Relaxed structures from a DFT study of interstitial B at the 30° Shockley partial in Si (Fd-3m)

They can include metastable forms and reference structures, such as a clean host or a free molecule. Learned potentials proposed many of the starting structures, and made any amorphous part.

The defect in the dipole's cell (BSi576, charge -1), relaxed in r2SCAN:
577
Lattice="20.5541 -18.8822 0.9265 19.5229 18.8822 -0.7957 0 0 15.3992" pbc="T T T"
Si 11.989 9.045 -0.316
Si 27.568 9.809 -0.272
Si 25.38 6.662 -0.171
Si 25.361 9.011 -0.185
Si 14.227 9.835 -0.207
Si 14.248 12.208 -0.194
Si 16.546 3.539 -0.078
Si 23.216 3.527 -0.057
Si 16.495 5.896 -0.147
Si 23.168 5.879 -0.118
Si 18.722 6.672 -0.118
Si 18.703 9.029 -0.138
Si 20.929 9.808 -0.134
Si 20.938 12.165 -0.109
Si 23.159 12.947 -0.135
Si 16.496 12.968 -0.123
Si 16.554 15.328 -0.058
Si 23.196 15.304 -0.072
Si 21.008 2.741 -0.034
Si 18.801 16.112 -0.027
Si 12.378 -0.412 0.141
Si 18.9 -0.398 0.092
Si 25.465 -0.414 0.129
Si 14.547 0.392 0.073
Si 21.102 0.386 0.078
Si 27.62 0.381 0.082
Si 19.037 -2.752 0.188
Si 12.419 -2.781 0.266
Si 25.718 -2.757 0.281
Si 28.081 -6.654 0.414
Si 10.287 -6.043 0.431
Si 10.283 -3.734 0.433
Si 30.315 -5.823 0.514
Si 30.313 -3.433 0.467
Si 8.049 -6.739 0.55
Si 5.881 -2.777 0.666
Si 32.583 -2.688 0.81
Si 5.96 -0.394 0.844
Si 3.798 0.409 0.932
Si 39.554 -0.402 1.05
Si 37.361 0.399 1.088
Si 32.806 -0.344 1.222
Si 4.071 2.765 1.157
Si 6.337 3.533 1.241
Si 6.379 5.898 1.319
Si 33.109 3.595 1.421
Si 33.128 5.932 1.469
Si 8.627 6.655 1.521
Si 30.896 2.846 1.609
Si 28.706 6.674 1.583
Si 28.69 9.021 1.615
Si 10.874 9.854 1.584
Si 9.191 -0.628 1.712
Si 10.951 2.698 1.682
Si 13.134 5.889 1.683
Si 26.499 5.885 1.744
Si 15.351 9.046 1.733
Si 24.253 9.794 1.75
Si 13.172 3.524 1.766
Si 26.536 3.534 1.801
Si 19.837 5.883 1.817
Si 15.363 6.682 1.76
Si 22.056 6.663 1.807
Si 22.035 9.016 1.788
Si 17.586 9.819 1.782
Si 24.254 12.143 1.771
Si 17.603 12.179 1.805
Si 19.836 12.957 1.824
Si 17.671 2.748 1.872
Si 24.331 2.742 1.873
Si 19.889 3.528 1.88
Si 19.888 15.314 1.89
Si 22.116 16.107 1.876
Si 15.589 -0.399 2.048
Si 22.2 -0.404 2.027
Si 28.794 -0.385 1.986
Si 11.246 0.37 2.037
Si 17.792 0.394 2.016
Si 24.379 0.39 2.023
Si 17.974 -16.117 2.082
Si 20.198 -15.32 2.069
Si 20.242 -12.963 2.144
Si 20.16 -3.541 2.125
Si 15.718 -2.755 2.133
Si 22.373 -2.756 2.138
Si 15.817 -12.168 2.192
Si 22.471 -12.179 2.165
Si 15.816 -9.819 2.223
Si 22.484 -9.82 2.198
Si 18.031 -9.032 2.19
Si 24.715 -9.04 2.249
Si 18.005 -6.68 2.182
Si 24.7 -6.679 2.232
Si 13.565 -5.914 2.24
Si 20.22 -5.895 2.176
Si 13.522 -3.559 2.192
Si 26.882 -3.527 2.24
Si 30.873 0.595 2.246
Si 11.385 -9.082 2.339
Si 26.93 -5.889 2.313
Si 9.171 -2.889 2.324
Si 29.107 -2.706 2.326
Si 29.2 -9.844 2.408
Si 11.372 -6.741 2.365
Si 31.446 -6.645 2.47
Si 6.944 -5.965 2.494
Si 6.964 -3.625 2.54
Si 33.694 -5.881 2.655
Si 33.735 -3.514 2.718
Si 7.266 0.364 2.692
Si 36.011 -2.763 2.804
Si 2.726 -0.406 2.848
Si 0.536 0.4 2.893
Si 36.291 -0.41 3.011
Si 34.118 0.374 3.093
Si 7.484 2.707 3.147
Si 34.2 2.754 3.293
Si 32.025 6.706 3.414
Si 9.75 3.438 3.538
Si 29.792 3.701 3.511
Si 9.754 5.832 3.48
Si 29.786 6.009 3.531
Si 11.991 9.042 3.537
Si 11.987 6.66 3.582
Si 14.228 9.83 3.649
Si 27.585 9.79 3.572
Si 14.313 2.742 3.734
Si 27.65 2.765 3.725
Si 16.489 5.895 3.704
Si 23.177 5.882 3.732
Si 18.717 6.671 3.733
Si 25.391 6.668 3.677
Si 18.702 9.029 3.711
Si 25.367 9.017 3.665
Si 20.929 9.809 3.716
Si 14.248 12.2 3.668
Si 20.944 12.166 3.738
Si 23.169 12.948 3.712
Si 16.494 12.964 3.734
Si 21.014 2.744 3.818
Si 16.537 3.535 3.775
Si 23.224 3.529 3.794
Si 16.548 15.323 3.805
Si 23.219 15.307 3.772
Si 18.791 16.11 3.829
Si 18.924 -0.395 3.946
Si 21.118 0.391 3.943
Si 27.689 0.4 3.888
Si 21.284 -16.115 3.986
Si 16.883 -15.318 4.027
Si 23.525 -15.321 4.015
Si 19.042 -2.75 4.04
Si 12.222 -0.43 4.048
Si 25.51 -0.397 3.951
Si 14.432 0.39 3.955
Si 16.916 -12.963 4.099
Si 23.579 -12.961 4.092
Si 19.136 -12.174 4.077
Si 19.142 -9.818 4.111
Si 21.365 -9.034 4.119
Si 21.343 -6.677 4.109
Si 16.894 -5.895 4.108
Si 23.568 -5.896 4.142
Si 16.838 -3.542 4.059
Si 23.513 -3.54 4.082
Si 12.412 -2.777 4.123
Si 25.732 -2.745 4.129
Si 25.82 -12.184 4.162
Si 12.505 -9.845 4.238
Si 25.843 -9.816 4.187
Si 14.709 -9.036 4.159
Si 14.686 -6.687 4.154
Si 28.082 -9.033 4.306
Si 28.088 -6.653 4.263
Si 10.244 -5.925 4.287
Si 10.224 -3.562 4.296
Si 30.337 -3.442 4.305
Si 8.047 -6.742 4.398
Si 30.327 -5.829 4.359
Si 5.924 -2.797 4.508
Si 32.628 -2.72 4.65
Si 6.146 -0.434 4.628
Si 3.943 0.391 4.729
Si 30.929 0.605 4.706
Si 39.506 -0.404 4.938
Si 32.994 -0.391 5.006
Si 37.313 0.398 4.993
Si 4.095 2.756 4.993
Si 6.354 3.523 5.073
Si 33.139 3.605 5.242
Si 6.39 5.892 5.16
Si 30.934 2.86 5.344
Si 33.14 5.942 5.314
Si 8.633 6.655 5.366
Si 10.874 9.856 5.435
Si 10.922 2.684 5.548
Si 13.123 5.88 5.539
Si 28.698 6.711 5.498
Si 28.687 9.047 5.498
Si 13.155 3.51 5.622
Si 26.499 5.892 5.601
Si 15.356 6.674 5.613
Si 15.35 9.04 5.587
Si 22.035 9.017 5.638
Si 17.587 9.813 5.632
Si 24.253 9.793 5.6
Si 24.25 12.141 5.626
Si 28.992 -0.347 5.736
Si 24.343 2.744 5.726
Si 17.676 2.751 5.719
Si 19.892 3.533 5.729
Si 26.543 3.54 5.654
Si 19.84 5.887 5.665
Si 22.059 6.665 5.655
Si 17.609 12.172 5.654
Si 19.841 12.955 5.67
Si 19.9 15.312 5.733
Si 22.13 16.107 5.715
Si 17.805 0.397 5.845
Si 17.96 -16.115 5.937
Si 20.189 -15.318 5.923
Si 15.615 -0.399 5.858
Si 22.244 -0.399 5.882
Si 24.446 0.391 5.875
Si 20.239 -12.96 5.996
Si 15.826 -12.159 6.04
Si 22.468 -12.171 6.017
Si 22.487 -9.812 6.048
Si 18.036 -9.027 6.041
Si 18.009 -6.674 6.035
Si 20.225 -5.89 6.028
Si 13.527 -3.56 6.042
Si 20.167 -3.535 5.976
Si 15.722 -2.754 5.975
Si 22.383 -2.752 5.989
Si 11.089 0.349 5.988
Si 15.821 -9.811 6.074
Si 24.72 -9.029 6.1
Si 24.712 -6.665 6.081
Si 13.571 -5.913 6.083
Si 26.915 -3.503 6.084
Si 11.386 -9.076 6.168
Si 11.376 -6.739 6.168
Si 26.947 -5.871 6.159
Si 29.152 -2.681 6.158
Si 29.202 -9.843 6.257
Si 31.443 -6.642 6.326
Si 6.94 -5.973 6.349
Si 9.144 -2.879 6.302
Si 6.946 -3.633 6.419
Si 33.69 -5.883 6.517
Si 33.73 -3.516 6.594
Si 2.803 -0.406 6.637
Si 7.099 0.394 6.645
Si 35.998 -2.757 6.664
Si 0.618 0.4 6.692
Si 36.173 -0.393 6.905
Si 9.145 -0.626 6.959
Si 33.965 0.424 7.015
Si 7.453 2.726 7.018
Si 34.169 2.784 7.156
Si 9.746 5.839 7.335
Si 32.034 6.709 7.264
Si 9.734 3.448 7.395
Si 29.861 3.541 7.351
Si 29.835 5.897 7.377
Si 11.982 6.665 7.435
Si 11.989 9.048 7.39
Si 27.571 9.808 7.435
Si 25.385 6.664 7.532
Si 25.362 9.013 7.517
Si 14.228 9.831 7.502
Si 14.251 12.202 7.523
Si 14.325 2.742 7.58
Si 27.671 2.763 7.571
Si 16.543 3.541 7.623
Si 23.227 3.529 7.644
Si 16.494 5.898 7.554
Si 23.172 5.881 7.583
Si 18.721 6.674 7.583
Si 18.703 9.031 7.563
Si 20.929 9.809 7.567
Si 20.938 12.166 7.591
Si 23.16 12.947 7.565
Si 16.501 12.963 7.579
Si 16.563 15.32 7.647
Si 23.197 15.304 7.628
Si 27.88 0.422 7.699
Si 21.016 2.743 7.666
Si 18.809 16.112 7.671
Si 21.306 -16.114 7.822
Si 12.373 -0.412 7.844
Si 18.906 -0.395 7.794
Si 25.654 -0.386 7.774
Si 14.54 0.393 7.776
Si 21.112 0.388 7.782
Si 16.871 -15.317 7.883
Si 23.542 -15.321 7.851
Si 23.588 -12.96 7.934
Si 19.135 -12.172 7.929
Si 16.833 -3.537 7.909
Si 23.531 -3.528 7.929
Si 19.04 -2.749 7.888
Si 16.914 -12.96 7.952
Si 25.828 -12.187 8.005
Si 19.146 -9.815 7.961
Si 25.847 -9.816 8.034
Si 14.706 -9.036 8.01
Si 21.37 -9.029 7.97
Si 14.678 -6.687 8.006
Si 21.353 -6.671 7.958
Si 16.888 -5.892 7.958
Si 23.579 -5.887 7.99
Si 12.418 -2.781 7.967
Si 25.758 -2.738 7.975
Si 12.493 -9.827 8.088
Si 28.089 -6.646 8.115
Si 10.287 -6.043 8.132
Si 10.282 -3.733 8.134
Si 28.085 -9.028 8.155
Si 30.324 -5.815 8.214
Si 30.332 -3.423 8.164
Si 8.049 -6.741 8.253
Si 5.882 -2.778 8.365
Si 32.608 -2.687 8.517
Si 5.961 -0.395 8.54
Si 3.801 0.41 8.627
Si 39.596 -0.405 8.732
Si 37.417 0.4 8.769
Si 4.072 2.766 8.854
Si 6.338 3.534 8.939
Si 32.857 -0.345 8.954
Si 6.381 5.901 9.019
Si 33.13 3.607 9.129
Si 33.142 5.943 9.169
Si 8.628 6.66 9.221
Si 30.922 2.862 9.308
Si 28.714 6.688 9.316
Si 28.693 9.031 9.332
Si 10.873 9.867 9.288
Si 9.186 -0.628 9.415
Si 10.949 2.698 9.383
Si 13.133 5.89 9.385
Si 26.509 5.888 9.445
Si 15.352 9.044 9.439
Si 13.17 3.525 9.467
Si 26.558 3.537 9.506
Si 19.838 5.885 9.516
Si 15.363 6.681 9.463
Si 22.057 6.664 9.506
Si 22.036 9.017 9.488
Si 17.587 9.819 9.484
Si 24.254 9.794 9.451
Si 24.254 12.144 9.472
Si 17.604 12.178 9.509
Si 19.837 12.958 9.524
Si 17.673 2.749 9.57
Si 24.354 2.743 9.569
Si 19.891 3.53 9.577
Si 19.89 15.315 9.592
Si 22.117 16.108 9.576
Si 15.588 -0.399 9.747
Si 22.269 -0.397 9.697
Si 28.915 -0.354 9.707
Si 11.242 0.37 9.739
Si 17.791 0.395 9.713
Si 24.478 0.39 9.674
Si 17.992 -16.115 9.769
Si 20.21 -15.317 9.759
Si 20.249 -12.96 9.84
Si 20.172 -3.533 9.821
Si 15.718 -2.754 9.832
Si 22.389 -2.75 9.831
Si 15.828 -12.157 9.893
Si 22.476 -12.174 9.862
Si 15.823 -9.81 9.923
Si 22.489 -9.814 9.896
Si 18.037 -9.025 9.889
Si 24.721 -9.032 9.948
Si 18.012 -6.673 9.88
Si 24.71 -6.669 9.931
Si 13.567 -5.911 9.941
Si 20.228 -5.887 9.874
Si 13.522 -3.556 9.893
Si 26.906 -3.512 9.94
Si 11.388 -9.076 10.045
Si 26.94 -5.875 10.013
Si 9.17 -2.889 10.025
Si 29.132 -2.687 10.027
Si 29.201 -9.837 10.109
Si 11.373 -6.737 10.068
Si 30.979 0.647 10.057
Si 31.445 -6.626 10.18
Si 6.943 -5.964 10.196
Si 6.962 -3.624 10.242
Si 33.694 -5.863 10.365
Si 33.732 -3.49 10.444
Si 7.26 0.365 10.393
Si 36.02 -2.762 10.502
Si 2.734 -0.405 10.545
Si 0.548 0.401 10.59
Si 36.378 -0.421 10.683
Si 34.245 0.395 10.741
Si 7.481 2.708 10.848
Si 34.247 2.761 10.987
Si 32.035 6.701 11.118
Si 9.748 3.44 11.238
Si 29.813 3.657 11.219
Si 9.753 5.833 11.18
Si 11.989 9.046 11.237
Si 29.804 5.975 11.252
Si 11.986 6.663 11.282
Si 27.584 9.796 11.281
Si 14.313 2.741 11.433
Si 27.659 2.762 11.439
Si 16.49 5.892 11.404
Si 23.178 5.88 11.429
Si 18.717 6.671 11.432
Si 25.392 6.665 11.377
Si 18.703 9.029 11.411
Si 25.368 9.015 11.365
Si 14.226 9.835 11.351
Si 20.929 9.809 11.415
Si 14.246 12.207 11.371
Si 20.944 12.167 11.439
Si 23.168 12.949 11.413
Si 16.493 12.967 11.436
Si 21.02 2.743 11.51
Si 16.538 3.533 11.473
Si 23.23 3.527 11.487
Si 16.547 15.326 11.508
Si 23.217 15.308 11.473
Si 18.791 16.113 11.529
Si 18.942 -0.395 11.627
Si 25.543 -0.389 11.644
Si 21.144 0.389 11.611
Si 27.725 0.405 11.581
Si 21.287 -16.113 11.682
Si 16.915 -15.307 11.712
Si 23.527 -15.319 11.713
Si 19.047 -2.749 11.734
Si 12.222 -0.43 11.748
Si 14.433 0.389 11.653
Si 16.933 -12.955 11.796
Si 23.581 -12.959 11.791
Si 19.147 -12.167 11.775
Si 19.148 -9.812 11.81
Si 21.37 -9.029 11.818
Si 21.347 -6.673 11.807
Si 16.897 -5.894 11.806
Si 23.571 -5.893 11.839
Si 16.841 -3.541 11.756
Si 23.519 -3.535 11.779
Si 12.412 -2.777 11.823
Si 25.738 -2.74 11.825
Si 25.822 -12.18 11.86
Si 12.508 -9.849 11.94
Si 25.845 -9.812 11.887
Si 14.711 -9.037 11.859
Si 14.688 -6.687 11.854
Si 28.084 -9.022 12.006
Si 28.091 -6.639 11.966
Si 10.243 -5.924 11.989
Si 10.224 -3.562 11.997
Si 30.335 -3.392 12.021
B 31.353 0.826 12.039
Si 8.046 -6.738 12.103
Si 30.324 -5.792 12.068
Si 5.921 -2.795 12.209
Si 32.613 -2.607 12.344
Si 6.139 -0.432 12.332
Si 3.933 0.392 12.436
Si 39.52 -0.402 12.635
Si 32.974 -0.223 12.601
Si 37.333 0.398 12.686
Si 4.09 2.757 12.695
Si 6.351 3.524 12.773
Si 33.188 3.601 12.944
Si 6.388 5.893 12.86
Si 31.054 2.728 12.959
Si 33.155 5.934 13.013
Si 8.632 6.657 13.066
Si 10.872 9.864 13.133
Si 10.922 2.684 13.247
Si 13.124 5.879 13.237
Si 28.699 6.695 13.199
Si 28.689 9.035 13.199
Si 13.156 3.509 13.32
Si 26.497 5.885 13.301
Si 15.357 6.673 13.312
Si 15.35 9.038 13.284
Si 22.035 9.015 13.336
Si 17.586 9.814 13.332
Si 24.252 9.792 13.299
Si 24.249 12.141 13.326
Si 17.678 2.749 13.415
Si 24.332 2.742 13.425
Si 19.894 3.53 13.424
Si 26.534 3.532 13.359
Si 19.84 5.884 13.363
Si 22.059 6.663 13.352
Si 17.607 12.173 13.354
Si 19.84 12.956 13.371
Si 19.896 15.314 13.434
Si 22.126 16.108 13.417
Si 17.817 0.395 13.533
Si 17.967 -16.115 13.631
Si 20.191 -15.318 13.623
Si 15.624 -0.4 13.551
Si 22.227 -0.402 13.566
Si 28.692 -0.382 13.592
Si 24.419 0.388 13.555
Si 20.24 -12.962 13.695
Si 15.836 -12.159 13.736
Si 22.467 -12.174 13.716
Si 22.483 -9.816 13.747
Si 18.038 -9.026 13.74
Si 18.009 -6.674 13.734
Si 20.224 -5.891 13.726
Si 13.529 -3.561 13.741
Si 20.164 -3.537 13.673
Si 15.724 -2.756 13.673
Si 22.379 -2.755 13.684
Si 11.09 0.35 13.687
Si 15.825 -9.812 13.773
Si 24.714 -9.036 13.799
Si 24.7 -6.676 13.781
Si 13.571 -5.915 13.783
Si 26.885 -3.521 13.789
Si 11.386 -9.082 13.868
Si 11.376 -6.744 13.868
Si 26.928 -5.884 13.863
Si 29.104 -2.694 13.882
Si 30.813 0.446 13.911
Si 29.201 -9.84 13.956
Si 31.44 -6.632 14.022
Si 6.937 -5.967 14.05
Si 9.144 -2.878 14.002
Si 6.945 -3.629 14.12
Si 33.681 -5.85 14.205
Si 33.714 -3.471 14.271
Si 2.789 -0.404 14.348
Si 7.097 0.394 14.346
Si 35.99 -2.741 14.36
Si 0.598 0.4 14.408
Si 36.16 -0.377 14.584
Si 9.145 -0.625 14.657
Si 33.94 0.433 14.684
Si 7.452 2.726 14.718
Si 34.175 2.782 14.868
Si 29.86 3.426 14.996
Si 9.746 5.838 15.033
Si 32.019 6.68 14.955
Si 9.734 3.448 15.093
Si 29.829 5.821 15.051
Si 11.983 6.663 15.131
Si 14.328 2.741 15.278
Si 27.636 2.726 15.278
Si 21.297 -16.114 15.528
Si 16.876 -15.324 15.583
Si 23.536 -15.322 15.555
Si 23.584 -12.963 15.636
Si 19.132 -12.177 15.629
Si 16.831 -3.542 15.609
Si 23.503 -3.549 15.632
Si 16.912 -12.967 15.651
Si 25.825 -12.19 15.705
Si 19.141 -9.821 15.661
Si 25.843 -9.821 15.734
Si 14.699 -9.049 15.708
Si 21.363 -9.037 15.67
Si 14.675 -6.696 15.706
Si 21.34 -6.682 15.659
Si 16.884 -5.898 15.658
Si 23.563 -5.903 15.691
Si 12.486 -9.849 15.786
Si 28.081 -9.034 15.855
